Relaxed surfaces of Nb4SiBe (P4/mcc)

Miller indices refer to the conventional cell with roughly a = 6.1 Å, c = 5.0 Å. A slab's termination, or an adsorbate's site, needn't be the most stable one. Unless it was free, the lattice is the bulk crystal's, which may come from another functional.

A (110) slab (6 Be, 24 Nb and 6 Si atoms), relaxed in r2SCAN with the first 12 atoms held:
36
Lattice="5.0283 0 0 0 8.6226 0 0 0 26.4029" pbc="T T F"
Nb 2.514 2.236 11.701
Nb 0 6.387 11.701
Si 1.257 0 12.466
Si 3.771 0 12.466
Be 1.257 4.311 12.466
Be 3.771 4.311 12.466
Nb 0 2.236 13.23
Nb 2.514 6.387 13.23
Nb 2.514 3.547 14.541
Nb 0 5.076 14.541
Nb 2.514 0.765 14.702
Nb 0 7.858 14.702
Nb 0 2.095 7.617
Nb 2.514 6.528 7.617
Si 1.257 4.311 8.104
Si 3.771 4.311 8.104
Be 1.257 0 8.17
Be 3.771 0 8.17
Nb 2.514 2.118 8.966
Nb 0 6.505 8.966
Nb 0 0.777 10.22
Nb 2.514 7.846 10.22
Nb 0 3.56 10.367
Nb 2.514 5.063 10.367
Nb 0 2.074 16.029
Nb 2.514 6.549 16.029
Be 1.257 0 16.765
Be 3.771 0 16.765
Si 1.257 4.311 16.75
Si 3.771 4.311 16.75
Nb 2.514 2.079 17.681
Nb 0 6.543 17.681
Nb 0 0.661 18.787
Nb 0 3.424 18.806
Nb 2.514 5.198 18.806
Nb 2.514 7.962 18.787

A (110) slab (6 Be, 24 Nb and 6 Si atoms), relaxed in r2SCAN:
36
Lattice="5.0283 0 0 0 8.6226 0 0 0 27.5537" pbc="T T F"
Nb 2.514 0.706 7.615
Nb 0 7.917 7.615
Nb 0 1.945 8.747
Nb 2.514 6.677 8.747
Si 1.257 4.311 9.35
Si 3.771 4.311 9.35
Be 1.257 0 9.588
Be 3.771 0 9.588
Nb 2.514 2.103 10.218
Nb 0 6.519 10.218
Nb 0 0.814 11.592
Nb 2.514 7.809 11.592
Nb 0 3.587 11.664
Nb 2.514 5.036 11.664
Nb 2.514 2.236 12.989
Nb 0 6.387 12.989
Si 1.257 0 13.777
Si 3.771 0 13.777
Be 1.257 4.311 13.777
Be 3.771 4.311 13.777
Nb 0 2.236 14.565
Nb 2.514 6.387 14.565
Nb 2.514 3.587 15.89
Nb 0 5.036 15.89
Nb 2.514 0.814 15.962
Nb 0 7.809 15.962
Nb 0 2.103 17.336
Nb 2.514 6.519 17.336
Be 1.257 0 17.966
Be 3.771 0 17.966
Si 1.257 4.311 18.203
Si 3.771 4.311 18.203
Nb 2.514 1.945 18.807
Nb 0 6.677 18.807
Nb 0 0.706 19.939
Nb 2.514 7.917 19.939

A (101) slab (6 Be, 24 Nb and 6 Si atoms), relaxed in r2SCAN:
36
Lattice="6.0971 0 0 0 7.903 0 0 0 25.2382" pbc="T T F"
Nb 2.114 2.507 7.638
Nb 5.074 6.59 7.606
Si 6.066 4.035 7.681
Be 3.01 0.134 7.833
Nb 5.052 1.564 8.162
Nb 2.1 5.558 8.171
Nb 0.99 0.129 9.343
Nb 3.969 3.976 9.375
Be 3.052 1.606 9.718
Si 0.009 5.549 9.728
Nb 4.004 7.166 10
Nb 1.062 3.15 10.065
Nb 5.058 1.719 11.249
Nb 2.125 5.58 11.326
Be 3.061 3.234 11.642
Si 0.01 7.183 11.661
Nb 2.127 0.898 11.976
Nb 5.052 4.756 12.041
Nb 1.045 3.337 13.197
Nb 3.97 7.195 13.263
Si 6.087 0.91 13.577
Be 3.036 4.859 13.597
Nb 3.972 2.513 13.913
Nb 1.039 6.374 13.989
Nb 2.093 0.928 15.238
Nb 5.035 4.943 15.173
Si 6.088 2.544 15.51
Be 3.045 6.488 15.52
Nb 5.107 0.061 15.895
Nb 2.128 4.117 15.863
Nb 3.997 2.535 17.067
Nb 1.046 6.529 17.076
Be 3.087 0.056 17.405
Nb 1.023 1.503 17.632
Si 0.031 4.058 17.557
Nb 3.984 5.587 17.601

A (001) slab (12 Be, 48 Nb and 12 Si atoms), relaxed in r2SCAN:
72
Lattice="6.0971 0 0 0 12.1942 0 0 0 29.8649" pbc="T T F"
Si 0.027 0.101 7.526
Be 3.077 9.072 7.709
Nb 3.977 1.149 8.685
Nb 1.041 2.225 8.742
Nb 4.976 3.914 8.717
Nb 2.166 4.953 8.69
Nb 0.971 8.232 8.726
Nb 5.118 10.115 8.662
Nb 2.161 11.22 8.689
Nb 3.877 6.978 8.77
Si 0.026 6.033 9.799
Si 6.09 0.04 9.909
Be 3.043 9.14 9.911
Be 3.056 3.058 10.061
Nb 2.09 7.141 11.136
Nb 5.057 8.168 11.105
Nb 1.042 10.101 11.132
Nb 3.995 11.16 11.138
Nb 2.095 1.044 11.174
Nb 5.06 2.108 11.194
Nb 1.047 3.996 11.195
Nb 4.013 5.047 11.189
Be 3.049 3.049 12.424
Si 0.004 6.102 12.414
Be 3.054 9.142 12.358
Si 6.09 12.19 12.434
Nb 3.972 1.033 13.689
Nb 1.045 2.115 13.693
Nb 5.065 3.975 13.684
Nb 2.127 5.065 13.685
Nb 3.972 7.147 13.659
Nb 1.042 8.228 13.65
Nb 5.049 10.066 13.668
Nb 2.123 11.143 13.664
Si 0.002 0.001 14.939
Be 3.055 3.049 14.928
Si 6.095 6.098 14.926
Be 3.042 9.146 14.936
Nb 2.125 1.05 16.206
Nb 5.055 2.131 16.215
Nb 1.049 3.969 16.197
Nb 3.975 5.046 16.201
Nb 2.125 7.13 16.176
Nb 5.052 8.212 16.172
Nb 1.032 10.072 16.18
Nb 3.97 11.163 16.18
Si 0.007 6.092 17.431
Be 3.048 9.146 17.441
Si 6.093 0.005 17.451
Be 3.043 3.045 17.506
Nb 4.007 1.044 18.729
Nb 5.055 4.004 18.733
Nb 2.102 5.063 18.727
Nb 4.002 7.141 18.691
Nb 1.037 8.205 18.671
Nb 5.05 10.094 18.67
Nb 2.085 11.144 18.676
Nb 1.04 2.071 18.759
Be 3.042 9.155 19.804
Be 3.054 3.043 19.954
Si 0.007 6.137 19.956
Si 6.072 12.13 20.066
Nb 2.22 0.881 21.095
Nb 5.126 2.135 21.139
Nb 5.056 8.322 21.123
Nb 1.121 10.011 21.148
Nb 0.979 4.018 21.203
Nb 3.936 5.123 21.176
Nb 2.12 7.246 21.18
Nb 3.931 11.05 21.175
Be 3.02 2.975 22.155
Si 6.07 6.198 22.339

A (211) slab (10 Be, 40 Nb and 10 Si atoms), relaxed in r2SCAN:
60
Lattice="7.903 0 0 1.5046 9.8676 0 0 0 25.5663" pbc="T T F"
Si 7.144 0.769 7.365
Be 7.81 5.775 7.432
Nb 2.989 2.693 7.706
Nb 3.857 7.548 7.758
Nb 5.408 4.884 8.035
Nb 6.139 9.686 8.032
Nb 7.889 3.284 8.147
Nb 8.642 8.156 8.155
Si 5.479 2.26 8.433
Nb 2.333 5.402 8.409
Nb 1.609 0.413 8.464
Be 6.277 7.201 8.504
Si 3.905 3.781 9.841
Be 4.644 8.734 9.795
Nb 7.815 5.69 9.896
Nb 7.094 0.747 10.067
Nb 2.314 7.942 10.326
Nb 3.948 1.186 10.427
Nb 1.461 2.871 10.355
Nb 4.774 6.26 10.392
Nb 6.99 8.412 10.663
Nb 6.319 3.449 10.803
Be 1.561 0.401 10.972
Si 2.329 5.332 11.024
Be 7.838 1.958 12.194
Si 8.608 6.88 12.195
Nb 4.562 8.725 12.338
Nb 3.916 3.776 12.492
Nb 5.521 1.093 12.727
Nb 0.688 4.29 12.84
Nb 6.176 5.897 12.763
Nb 1.537 9.354 12.803
Nb 2.293 1.607 13.075
Nb 3.151 6.526 13.229
Be 6.273 3.425 13.372
Si 7.008 8.371 13.372
Si 3.879 0.051 14.543
Be 4.647 4.982 14.594
Nb 7.792 1.934 14.763
Nb 8.626 6.838 14.903
Nb 2.26 4.197 15.139
Nb 4.748 2.512 15.211
Nb 5.399 7.309 15.24
Nb 2.938 8.991 15.174
Nb 7.018 4.636 15.499
Si 2.303 1.602 15.725
Nb 7.801 9.56 15.67
Be 3.069 6.517 15.772
Si 0.729 3.123 17.133
Nb 4.6 4.97 17.102
Be 1.436 8.05 17.062
Nb 5.38 9.849 17.158
Nb 6.222 2.099 17.42
Nb 6.974 7.095 17.411
Nb 0.8 0.499 17.532
Nb 1.574 5.565 17.534
Nb 3.856 7.703 17.808
Nb 3.219 2.69 17.86
Be 7.806 9.476 18.134
Si 6.967 4.614 18.201

A (100) slab (8 Be, 32 Nb and 8 Si atoms), relaxed in r2SCAN:
48
Lattice="5.0283 0 0 0 12.1942 0 0 0 26.9742" pbc="T T F"
Si 1.257 0 7.485
Si 3.771 0 7.485
Nb 2.514 2.139 8.495
Nb 0 3.997 8.549
Nb 2.514 8.197 8.549
Nb 0 10.055 8.495
Nb 0 1.117 9.538
Nb 2.514 5.041 9.488
Nb 0 7.153 9.488
Nb 2.514 11.078 9.538
Be 1.291 3.078 10.461
Be 3.737 3.078 10.461
Be 1.223 9.116 10.461
Be 3.805 9.116 10.461
Nb 0 5.087 11.308
Nb 2.514 7.107 11.308
Nb 2.514 1.039 11.364
Nb 0 11.155 11.364
Nb 0 2.131 12.462
Nb 2.514 3.982 12.459
Nb 0 8.212 12.459
Nb 2.514 10.063 12.462
Si 1.257 0 13.498
Si 3.771 0 13.498
Si 1.257 6.097 13.476
Si 3.771 6.097 13.476
Nb 2.514 2.115 14.515
Nb 0 3.966 14.513
Nb 2.514 8.228 14.513
Nb 0 10.079 14.515
Nb 2.514 5.058 15.61
Nb 0 7.136 15.61
Nb 0 1.01 15.666
Nb 2.514 11.185 15.666
Be 1.291 3.019 16.513
Be 3.737 3.019 16.513
Be 1.223 9.175 16.513
Be 3.805 9.175 16.513
Nb 0 4.98 17.436
Nb 2.514 7.214 17.436
Nb 2.514 1.056 17.486
Nb 0 11.138 17.486
Nb 0 2.1 18.425
Nb 2.514 10.095 18.425
Nb 2.514 3.958 18.48
Nb 0 8.236 18.48
Si 1.257 6.097 19.489
Si 3.771 6.097 19.489

A (112) slab (10 Be, 40 Nb and 10 Si atoms), relaxed in r2SCAN:
60
Lattice="8.6226 0 0 0 9.9816 0 0 0 24.8689" pbc="T T F"
Nb 2.163 0.681 7.8
Nb 2.148 5.672 7.8
Si 8.543 1.983 7.933
Si 4.391 6.973 7.933
Be 4.312 2.025 8.146
Be 0 7.016 8.146
Nb 5.12 4.443 8.241
Nb 7.8 4.527 8.243
Nb 7.814 9.434 8.241
Nb 5.134 9.518 8.243
Nb 2.178 3.159 8.781
Nb 2.134 8.15 8.781
Nb 6.412 1.889 9.453
Nb 6.522 6.88 9.453
Nb 0.712 0.6 10.248
Nb 3.599 0.71 10.201
Be 4.315 3.151 10.235
Nb 3.6 5.591 10.248
Nb 0.712 5.701 10.201
Be 8.619 8.142 10.235
Si 8.613 3.126 10.288
Si 4.321 8.117 10.288
Nb 6.393 4.463 10.974
Nb 6.541 9.454 10.974
Nb 2.24 3.126 11.721
Nb 2.072 8.117 11.721
Nb 5.095 2.002 12.388
Si 0.012 4.433 12.434
Be 4.308 4.433 12.434
Nb 7.839 6.992 12.388
Be 0.003 9.424 12.434
Si 4.3 9.424 12.434
Nb 7.839 1.873 12.481
Nb 5.095 6.864 12.481
Nb 2.072 0.749 13.148
Nb 2.24 5.74 13.148
Nb 6.393 4.403 13.895
Nb 6.541 9.393 13.895
Si 4.321 0.748 14.581
Be 8.619 0.724 14.634
Nb 3.6 3.275 14.621
Be 4.315 5.714 14.634
Si 8.613 5.739 14.581
Nb 0.712 8.266 14.621
Nb 0.712 3.165 14.668
Nb 3.599 8.156 14.668
Nb 6.522 1.986 15.416
Nb 6.412 6.977 15.416
Nb 2.134 0.716 16.088
Nb 2.178 5.706 16.088
Nb 7.8 4.338 16.626
Nb 5.12 4.423 16.627
Nb 5.134 9.329 16.626
Nb 7.814 9.414 16.627
Be 0 1.85 16.723
Be 4.312 6.841 16.723
Si 4.391 1.892 16.936
Si 8.543 6.883 16.936
Nb 2.148 3.194 17.069
Nb 2.163 8.184 17.069

A (210) slab (8 Be, 32 Nb and 8 Si atoms), relaxed in r2SCAN with the first 19 atoms held:
48
Lattice="5.0283 0 0 0 13.6335 0 0 0 25.2399" pbc="T T F"
Nb 0 1.294 10.702
Nb 2.514 2.745 11.185
Si 1.257 10.907 11.549
Si 3.771 10.907 11.549
Nb 2.514 13.27 11.531
Nb 2.514 8.544 11.567
Nb 2.514 5.435 11.913
Nb 0 6.886 12.397
Nb 0 3.574 12.843
Be 1.257 1.363 12.912
Be 3.771 1.363 12.912
Nb 0 12.786 12.981
Nb 0 9.474 13.428
Nb 2.514 10.925 13.912
Nb 2.514 3.091 14.294
Si 1.257 5.453 14.276
Si 3.771 5.453 14.276
Nb 2.514 7.816 14.257
Nb 2.514 13.615 14.64
Be 1.346 12.193 7.448
Be 3.682 12.193 7.448
Nb 0 0.715 7.664
Nb 0 9.959 7.717
Nb 0 6.807 8.106
Nb 2.514 8.125 8.486
Si 1.26 2.763 8.786
Si 3.768 2.763 8.786
Nb 2.514 5.175 8.835
Nb 2.514 0.379 8.891
Nb 2.514 10.76 9.196
Nb 0 12.303 9.579
Nb 0 8.99 10.122
Nb 0 4.626 10.216
Be 1.285 6.818 10.215
Be 3.743 6.818 10.215
Nb 0 1.43 15.251
Be 1.202 9.52 15.587
Be 3.826 9.52 15.587
Nb 0 11.769 15.609
Nb 0 7.305 15.854
Nb 0 4.045 16.074
Nb 2.514 5.484 16.535
Nb 2.514 2.353 16.82
Nb 2.514 11.136 16.969
Si 1.31 13.59 17.026
Si 3.719 13.59 17.026
Nb 2.514 8.26 17.254
Nb 0 9.644 17.702

A (102) slab (10 Be, 40 Nb and 10 Si atoms), relaxed in r2SCAN:
60
Lattice="6.0971 0 0 0 13.1902 0 0 0 26.4015" pbc="T T F"
Be 2.999 12.124 7.643
Nb 2.276 1.216 8.017
Nb 4.028 7.496 8.069
Nb 5.207 13.115 8.313
Nb 0.919 6.498 8.405
Si 6.076 2.437 8.459
Si 0.023 9.006 8.471
Nb 5.028 4.894 8.965
Nb 1.025 11.461 8.958
Nb 4.015 10.446 9.23
Nb 2.067 3.884 9.31
Be 3.076 12.779 9.736
Be 3.038 6.173 9.845
Nb 3.974 1.92 10.11
Nb 2.119 8.507 10.09
Nb 1.063 0.936 10.477
Nb 5.049 7.521 10.508
Si 0.015 3.343 10.854
Si 6.071 9.935 10.851
Nb 5.051 12.376 11.225
Nb 1.052 5.762 11.259
Nb 2.088 11.397 11.639
Nb 4.014 4.794 11.698
Be 3.05 0.522 12.025
Be 3.046 7.118 12.032
Nb 2.129 2.869 12.428
Nb 3.945 9.478 12.405
Nb 5.069 1.864 12.834
Nb 1.03 8.46 12.834
Si 0.029 4.311 13.223
Si 6.068 10.91 13.179
Nb 1.028 0.166 13.568
Nb 5.068 6.761 13.568
Nb 2.152 5.743 13.996
Nb 3.968 12.352 13.974
Be 3.048 1.509 14.377
Be 3.051 8.103 14.37
Nb 2.083 10.427 14.703
Nb 4.01 3.824 14.763
Nb 5.045 9.459 15.143
Nb 1.046 2.845 15.176
Si 6.083 11.878 15.547
Si 0.026 5.286 15.551
Nb 5.034 1.095 15.924
Nb 1.048 7.7 15.893
Nb 2.123 0.111 16.292
Nb 3.978 6.714 16.312
Be 3.059 9.048 16.556
Be 3.021 2.442 16.666
Nb 4.03 11.337 17.091
Nb 2.082 4.775 17.171
Nb 5.073 3.76 17.443
Nb 1.069 10.327 17.437
Si 6.074 6.215 17.931
Si 0.021 12.784 17.942
Nb 5.178 8.723 17.997
Nb 0.89 2.106 18.088
Nb 2.069 7.725 18.333
Nb 3.821 0.814 18.384
Be 3.098 3.097 18.758

A (111) slab (8 Be, 32 Nb and 8 Si atoms), relaxed in r2SCAN with the first 18 atoms held:
48
Lattice="7.903 0 0 3.1992 7.2265 0 0 0 27.3522" pbc="T T F"
Nb 2.302 4.166 11.304
Si 2.304 1.5 11.542
Be 7.856 5.113 11.542
Nb 7.771 2.582 11.78
Nb 9.37 7.012 12.299
Nb 4.741 2.174 12.421
Nb 6.341 6.604 12.941
Si 0.705 0.459 13.178
Be 6.256 4.072 13.178
Nb 3.907 5.019 13.416
Nb 8.605 4.689 13.936
Nb 2.307 2.414 14.058
Nb 7.005 2.083 14.577
Be 4.656 3.031 14.815
Si 10.207 6.644 14.815
Nb 4.572 0.499 15.053
Nb 6.171 4.929 15.572
Nb 1.542 0.091 15.694
Nb 3.93 1.401 7.625
Nb 8.486 6.619 7.664
Si 5.495 3.571 8.172
Nb 5.439 6.179 8.188
Be 10.934 7.086 8.301
Nb 2.99 4.577 8.517
Nb 1.509 1.768 9.073
Nb 7.872 4.301 9.161
Nb 6.366 1.506 9.561
Si 3.926 2.559 9.923
Be 9.462 6.166 9.893
Nb 7.103 7.094 10.196
Nb 3.905 6.779 10.634
Nb 5.519 4.497 10.758
Nb 3.136 4.516 16.178
Be 3.053 2.005 16.445
Si 8.587 5.578 16.433
Nb 8.562 2.923 16.73
Nb 5.417 2.662 17.206
Nb 7.016 0.295 17.317
Nb 3.845 0.021 17.816
Be 1.429 0.915 18.168
Si 6.999 4.616 18.243
Nb 4.545 5.553 18.282
Nb 2.959 2.906 18.777
Nb 9.528 5.256 18.854
Nb 7.742 2.419 19.425
Nb 5.573 0.977 19.649
Be 11.07 7.178 19.633
Si 5.329 3.543 19.782

A (332) slab (18 Be, 72 Nb and 18 Si atoms), relaxed in r2SCAN:
108
Lattice="8.6226 0 0 0 17.3754 0 0 0 24.9003" pbc="T T F"
Si 4.322 1.071 7.435
Si 8.612 9.759 7.435
Be 8.595 1.244 7.508
Nb 6.521 2.65 7.528
Be 4.339 9.931 7.508
Nb 6.413 11.338 7.528
Nb 5.287 5.602 7.584
Nb 7.729 5.554 7.613
Nb 5.205 14.242 7.613
Nb 7.646 14.289 7.584
Nb 6.406 8.44 7.672
Nb 6.527 17.128 7.672
Si 4.259 3.306 8.551
Si 0.052 11.993 8.551
Be 0.006 3.337 8.67
Nb 2.088 4.859 8.666
Nb 3.635 7.72 8.7
Be 4.305 12.025 8.67
Nb 2.223 13.547 8.666
Nb 0.676 16.408 8.7
Nb 2.117 1.835 8.796
Nb 0.707 7.636 8.813
Nb 2.194 10.523 8.796
Nb 3.604 16.324 8.813
Nb 7.867 1.186 9.863
Be 8.604 5.441 9.93
Nb 5.067 9.874 9.863
Be 4.33 14.129 9.93
Nb 5.061 1.146 10.02
Nb 6.504 3.962 9.998
Si 4.312 5.485 9.97
Nb 6.571 6.982 9.961
Nb 7.873 9.834 10.02
Nb 6.43 12.649 9.998
Si -0.001 14.173 9.97
Nb 6.363 15.67 9.961
Nb 2.224 0.451 11.13
Nb 0.776 3.374 11.111
Nb 2.088 9.139 11.13
Nb 3.535 12.062 11.111
Nb 3.547 3.288 11.226
Nb 2.059 6.183 11.215
Be 0.01 7.715 11.241
Si 4.315 7.66 11.238
Nb 0.764 11.976 11.226
Nb 2.253 14.871 11.215
Si 8.619 16.348 11.238
Be 4.301 16.403 11.241
Nb 6.376 2.631 12.404
Nb 7.843 5.579 12.378
Nb 6.558 11.318 12.404
Nb 5.091 14.267 12.378
Si 0.005 1.178 12.45
Be 4.28 1.178 12.45
Nb 5.091 5.464 12.523
Nb 6.558 8.413 12.497
Be 0.031 9.866 12.45
Si 4.306 9.866 12.45
Nb 7.843 14.152 12.523
Nb 6.376 17.1 12.497
Be 4.301 3.328 13.66
Si 8.619 3.384 13.662
Nb 2.253 4.86 13.686
Nb 0.764 7.756 13.674
Be 0.01 12.016 13.66
Si 4.315 12.071 13.662
Nb 2.059 13.548 13.686
Nb 3.547 16.443 13.674
Nb 2.224 1.905 13.771
Nb 3.535 7.669 13.789
Nb 2.088 10.592 13.771
Nb 0.776 16.357 13.789
Nb 5.061 1.209 14.88
Nb 6.363 4.061 14.939
Si -0.001 5.558 14.93
Nb 6.43 7.082 14.903
Nb 7.873 9.897 14.88
Nb 6.571 12.749 14.939
Si 4.312 14.246 14.93
Nb 6.504 15.769 14.903
Nb 7.867 1.17 15.037
Be 4.33 5.602 14.971
Nb 5.067 9.857 15.037
Be 8.604 14.29 14.971
Nb 2.117 0.521 16.104
Nb 3.604 3.407 16.087
Nb 2.194 9.208 16.104
Nb 0.707 12.095 16.087
Nb 0.676 3.323 16.201
Nb 2.223 6.184 16.234
Be 4.305 7.706 16.231
Nb 3.635 12.011 16.201
Nb 2.088 14.872 16.234
Be 0.006 16.394 16.231
Si 0.052 7.738 16.35
Si 4.259 16.426 16.35
Nb 6.527 2.603 17.228
Nb 6.406 11.291 17.228
Nb 7.646 5.442 17.317
Nb 5.205 5.489 17.287
Nb 5.287 14.129 17.317
Nb 7.729 14.177 17.287
Be 8.595 1.112 17.392
Nb 6.413 8.393 17.372
Be 4.339 9.8 17.392
Nb 6.521 17.081 17.372
Si 4.322 1.285 17.465
Si 8.612 9.972 17.465

A (201) slab (8 Be, 32 Nb and 8 Si atoms), relaxed in r2SCAN:
48
Lattice="6.0971 0 0 0 11.7605 0 0 0 24.3796" pbc="T T F"
Si 6.092 7.467 7.594
Nb 3.988 9.29 7.631
Be 3.062 1.808 7.664
Nb 5.184 3.371 7.651
Nb 5 0.075 7.918
Nb 4.081 5.882 7.943
Nb 2.167 11.345 8.735
Nb 1.002 5.335 8.827
Si 0.11 9.657 8.848
Be 3.034 3.765 8.871
Nb 0.936 2.246 9.128
Nb 2.198 8.061 9.151
Nb 3.985 1.647 9.962
Nb 5.07 7.498 10.09
Be 3.065 5.944 10.225
Si 0.018 0.029 10.265
Nb 5.042 4.419 10.366
Nb 4.017 10.223 10.474
Nb 2.123 3.823 11.29
Nb 1.045 9.623 11.376
Be 3.066 8.091 11.533
Si 6.078 2.206 11.556
Nb 1.064 6.531 11.649
Nb 2.115 0.591 11.763
Nb 3.982 5.986 12.617
Nb 5.033 0.046 12.73
Si 0.019 4.372 12.823
Be 3.031 10.247 12.847
Nb 5.052 8.715 13.003
Nb 3.974 2.755 13.09
Nb 2.08 8.115 13.905
Nb 1.055 2.159 14.014
Si 6.079 6.548 14.115
Be 3.032 0.633 14.155
Nb 1.027 10.84 14.289
Nb 2.112 4.93 14.417
Nb 3.899 10.277 15.229
Nb 5.161 4.332 15.251
Be 3.063 2.812 15.509
Si 5.988 8.681 15.531
Nb 5.095 1.243 15.552
Nb 3.93 6.993 15.645
Nb 2.016 0.696 16.437
Nb 1.097 6.503 16.462
Nb 0.913 3.206 16.729
Be 3.035 4.769 16.716
Nb 2.109 9.048 16.749
Si 0.005 10.871 16.785

A (221) slab (12 Be, 48 Nb and 12 Si atoms), relaxed in r2SCAN with the first 26 atoms held:
72
Lattice="8.6226 0 0 4.3113 10.9418 0 0 0 26.4533" pbc="T T F"
Nb 6.547 9.554 11.138
Nb 7.858 6.726 11.353
Nb 5.076 6.663 11.5
Nb 6.387 3.836 11.714
Be 4.311 2.379 11.921
Si 8.623 2.379 11.921
Nb 6.387 0.923 12.129
Nb 9.387 9.037 12.343
Nb 3.547 8.974 12.49
Nb 10.858 6.147 12.705
Be 4.311 4.69 12.912
Si 8.623 4.69 12.912
Nb 2.236 3.234 13.119
Nb 3.547 0.406 13.334
Nb 0.765 0.343 13.481
Nb 6.387 8.458 13.695
Be 4.311 7.001 13.903
Si 8.623 7.001 13.903
Nb 6.387 5.544 14.11
Nb 5.076 2.717 14.324
Nb 7.858 2.654 14.472
Nb 10.858 10.768 14.686
Be 4.311 9.312 14.893
Si 8.623 9.312 14.893
Nb 10.858 7.855 15.101
Nb 3.547 5.028 15.315
Nb 11.872 8.406 7.599
Nb 9.47 8.338 7.663
Si 4.283 4.021 7.944
Nb 10.726 5.599 7.857
Be 8.632 4.198 7.998
Nb 2.075 2.708 8.301
Nb 7.812 10.746 8.613
Nb 5.229 10.753 8.553
Nb 6.54 7.933 8.763
Si 4.353 6.367 8.851
Be 8.597 6.366 8.919
Nb 6.491 4.9 9.222
Nb 7.943 2.109 9.395
Nb 5.038 2.063 9.528
Nb 10.717 10.199 9.616
Si 4.302 8.69 9.943
Be 8.643 8.729 9.959
Nb 10.712 7.21 10.197
Nb 9.383 4.405 10.334
Nb 3.541 4.374 10.511
Nb 2.253 1.525 10.71
Be 4.336 0.043 10.921
Si 8.606 0.056 10.947
Nb 9.363 4.948 15.492
Nb 2.095 2.199 15.648
Si 4.305 0.698 15.856
Be 8.635 0.723 15.88
Nb 6.37 10.164 16.053
Nb 5.074 7.348 16.295
Nb 7.866 7.281 16.473
Nb 6.508 4.493 16.643
Si 4.363 2.988 16.944
Be 8.595 2.97 16.906
Nb 6.536 1.438 17.066
Nb 12.213 9.652 17.256
Nb 9.288 9.59 17.402
Nb 10.725 6.77 17.6
Nb 2.102 3.794 17.913
Si 4.286 5.34 17.931
Be 8.643 5.31 17.891
Nb 0.872 0.912 18.199
Nb 3.325 0.872 18.248
Nb 6.502 9 18.558
Nb 6.521 6.351 18.84
Be 8.652 7.565 18.824
Si 4.265 7.72 18.856

A (310) slab (12 Be, 48 Nb and 12 Si atoms), relaxed in r2SCAN:
72
Lattice="5.0283 0 0 0 19.2807 0 0 0 25.2475" pbc="T T F"
Nb 2.514 15.586 7.612
Nb 0 6.11 7.664
Nb 0 9.309 7.725
Be 1.303 11.614 7.734
Be 3.725 11.614 7.734
Nb 2.514 18.851 7.652
Si 1.321 1.972 7.788
Si 3.707 1.972 7.788
Nb 2.514 4.363 8.178
Nb 0 13.903 8.163
Nb 0 16.987 8.217
Nb 2.514 7.322 8.263
Nb 0 0.267 9.291
Nb 2.514 9.899 9.26
Nb 0 3.583 9.407
Nb 2.514 13.113 9.436
Be 1.237 5.779 9.778
Be 3.792 5.779 9.778
Nb 0 11.3 9.867
Si 1.269 15.424 9.859
Si 3.759 15.424 9.859
Nb 0 7.965 9.955
Nb 2.514 17.791 10.031
Nb 2.514 1.628 10.186
Nb 2.514 4.187 11.265
Nb 2.514 7.306 11.361
Nb 0 13.701 11.398
Nb 0 17.109 11.412
Be 1.174 0.035 11.603
Be 3.854 0.035 11.603
Si 1.265 9.66 11.626
Si 3.763 9.66 11.626
Nb 0 2.245 11.89
Nb 0 5.534 11.979
Nb 2.514 11.986 12.014
Nb 2.514 15.06 12.167
Nb 2.514 17.717 13.08
Nb 2.514 1.51 13.234
Nb 0 7.963 13.268
Nb 0 11.252 13.357
Si 1.265 3.837 13.622
Si 3.763 3.837 13.622
Be 1.174 13.461 13.645
Be 3.854 13.461 13.645
Nb 0 15.668 13.836
Nb 0 19.076 13.849
Nb 2.514 6.19 13.887
Nb 2.514 9.31 13.983
Nb 2.514 11.869 15.062
Nb 2.514 14.986 15.217
Nb 0 5.531 15.292
Nb 0 2.197 15.38
Si 1.269 17.353 15.388
Si 3.759 17.353 15.388
Be 1.237 7.717 15.469
Be 3.792 7.717 15.469
Nb 2.514 0.384 15.811
Nb 0 9.914 15.84
Nb 2.514 3.597 15.987
Nb 0 13.229 15.957
Nb 2.514 6.174 16.984
Nb 0 15.791 17.03
Nb 2.514 9.134 17.069
Nb 0 18.874 17.084
Be 1.303 1.882 17.513
Be 3.725 1.882 17.513
Nb 0 4.188 17.522
Si 1.321 11.525 17.459
Si 3.707 11.525 17.459
Nb 0 7.387 17.583
Nb 2.514 13.926 17.595
Nb 2.514 17.192 17.635
